Relaxed crystal structures

LiPbP3O9 (P-1), relaxed in r2SCAN:
{"group": "P-1", "cell": {"a": 6.794, "b": 7.267, "c": 7.432, "alpha": 83.65, "beta": 79.58, "gamma": 82.05}, "sites": [["Li", "2i", 0.0398, 0.1738, 0.1727], ["Pb", "2i", 0.4754, 0.7699, 0.8478], ["P", "2i", 0.0858, 0.6132, 0.2162], ["P", "2i", 0.2667, 0.8418, 0.4394], ["P", "2i", 0.3488, 0.2807, 0.7719], ["O", "2i", 0.1262, 0.7464, 0.049], ["O", "2i", 0.1414, 0.4097, 0.2025], ["O", "2i", 0.1491, 0.3515, 0.6924], ["O", "2i", 0.1806, 0.6672, 0.3827], ["O", "2i", 0.2048, 0.8497, 0.6415], ["O", "2i", 0.2332, 0.0093, 0.3101], ["O", "2i", 0.3244, 0.1136, 0.9077], ["O", "2i", 0.4327, 0.4335, 0.8417], ["O", "2i", 0.4919, 0.2255, 0.5838]]}

CaAgP3O9 (P-1), relaxed in r2SCAN:
{"group": "P-1", "cell": {"a": 6.736, "b": 6.982, "c": 7.732, "alpha": 83.09, "beta": 82.14, "gamma": 83.7}, "sites": [["Ag", "2i", 0.0174, 0.1047, 0.1625], ["Ca", "2i", 0.4929, 0.7714, 0.8654], ["P", "2i", 0.1217, 0.6092, 0.2229], ["P", "2i", 0.3221, 0.8278, 0.4449], ["P", "2i", 0.3275, 0.2973, 0.7801], ["O", "2i", 0.1778, 0.7567, 0.0714], ["O", "2i", 0.1819, 0.4006, 0.2074], ["O", "2i", 0.1155, 0.3627, 0.7172], ["O", "2i", 0.1951, 0.6649, 0.3978], ["O", "2i", 0.2832, 0.8339, 0.6385], ["O", "2i", 0.2942, 0.0091, 0.3244], ["O", "2i", 0.3277, 0.1115, 0.9011], ["O", "2i", 0.4123, 0.4543, 0.8525], ["O", "2i", 0.4486, 0.264, 0.5916]]}

TlCaP3O9 (P-6c2), relaxed in r2SCAN:
{"group": "P-6c2", "cell": {"a": 6.905, "c": 10.494}, "sites": [["Tl", "2e", "2/3", "1/3", 0], ["Ca", "2c", "1/3", "2/3", 0], ["P", "6k", 0.0461, 0.2691, 0.25], ["O", "6k", 0.2265, 0.1877, 0.25], ["O", "12l", 0.0637, 0.3876, 0.1283]]}

TlMgP3O9 (P-6c2), relaxed in r2SCAN:
{"group": "P-6c2", "cell": {"a": 6.704, "c": 9.865}, "sites": [["Tl", "2e", "2/3", "1/3", 0], ["Mg", "2c", "1/3", "2/3", 0], ["P", "6k", 0.0653, 0.2834, 0.25], ["O", "6k", 0.2381, 0.1836, 0.25], ["O", "12l", 0.0879, 0.4068, 0.1207]]}

HgAlP3O9 (P-6c2), relaxed in r2SCAN:
{"group": "P-6c2", "cell": {"a": 6.699, "c": 9.529}, "sites": [["Hg", "2e", "2/3", "1/3", 0], ["Al", "2c", "1/3", "2/3", 0], ["P", "6k", 0.0891, 0.2892, 0.25], ["O", "6k", 0.242, 0.1668, 0.25], ["O", "12l", 0.1264, 0.42, 0.1176]]}

YHgP3O9 (P-6c2), relaxed in r2SCAN:
{"group": "P-6c2", "cell": {"a": 7.171, "c": 10.704}, "sites": [["Hg", "2e", "2/3", "1/3", 0], ["Y", "2c", "1/3", "2/3", 0], ["P", "6k", 0.095, 0.2715, 0.25], ["O", "6k", 0.2293, 0.1488, 0.25], ["O", "12l", 0.1367, 0.3927, 0.1311]]}

LiSnP3O9 (P-1), relaxed in r2SCAN:
{"group": "P-1", "cell": {"a": 6.921, "b": 7.193, "c": 7.434, "alpha": 85.86, "beta": 75.44, "gamma": 83.11}, "sites": [["Li", "2i", 0.096, 0.1632, 0.1726], ["Sn", "2i", 0.4178, 0.767, 0.8456], ["P", "2i", 0.0825, 0.621, 0.231], ["P", "2i", 0.2588, 0.8422, 0.4579], ["P", "2i", 0.3356, 0.2794, 0.7684], ["O", "2i", 0.1448, 0.7576, 0.0677], ["O", "2i", 0.1196, 0.4191, 0.2014], ["O", "2i", 0.1499, 0.3182, 0.6756], ["O", "2i", 0.1802, 0.6629, 0.3958], ["O", "2i", 0.1998, 0.837, 0.6681], ["O", "2i", 0.2093, 0.0134, 0.3511], ["O", "2i", 0.3028, 0.1233, 0.913], ["O", "2i", 0.3933, 0.457, 0.8225], ["O", "2i", 0.5011, 0.2107, 0.5857]]}

TlZnP3O9 (P-6c2), relaxed in r2SCAN:
{"group": "P-6c2", "cell": {"a": 6.719, "c": 9.841}, "sites": [["Tl", "2e", "2/3", "1/3", 0], ["Zn", "2c", "1/3", "2/3", 0], ["P", "6k", 0.0642, 0.2824, 0.25], ["O", "6k", 0.2373, 0.184, 0.25], ["O", "12l", 0.0846, 0.4047, 0.1201]]}

LiPbP3O9 (P-1), relaxed in HSE06:
{"group": "P-1", "cell": {"a": 6.799, "b": 7.34, "c": 7.577, "alpha": 82.95, "beta": 80.52, "gamma": 81.73}, "sites": [["Li", "2i", 0.0312, 0.1842, 0.1935], ["Pb", "2i", 0.4742, 0.7683, 0.8507], ["P", "2i", 0.0854, 0.6152, 0.2117], ["P", "2i", 0.2701, 0.8384, 0.4328], ["P", "2i", 0.3505, 0.2791, 0.7759], ["O", "2i", 0.1253, 0.7432, 0.0446], ["O", "2i", 0.1411, 0.413, 0.2043], ["O", "2i", 0.1474, 0.3486, 0.7008], ["O", "2i", 0.1815, 0.6705, 0.3731], ["O", "2i", 0.2121, 0.8387, 0.631], ["O", "2i", 0.2327, 0.0096, 0.3112], ["O", "2i", 0.3343, 0.1097, 0.9056], ["O", "2i", 0.4306, 0.4301, 0.847], ["O", "2i", 0.4906, 0.2308, 0.5918]]}
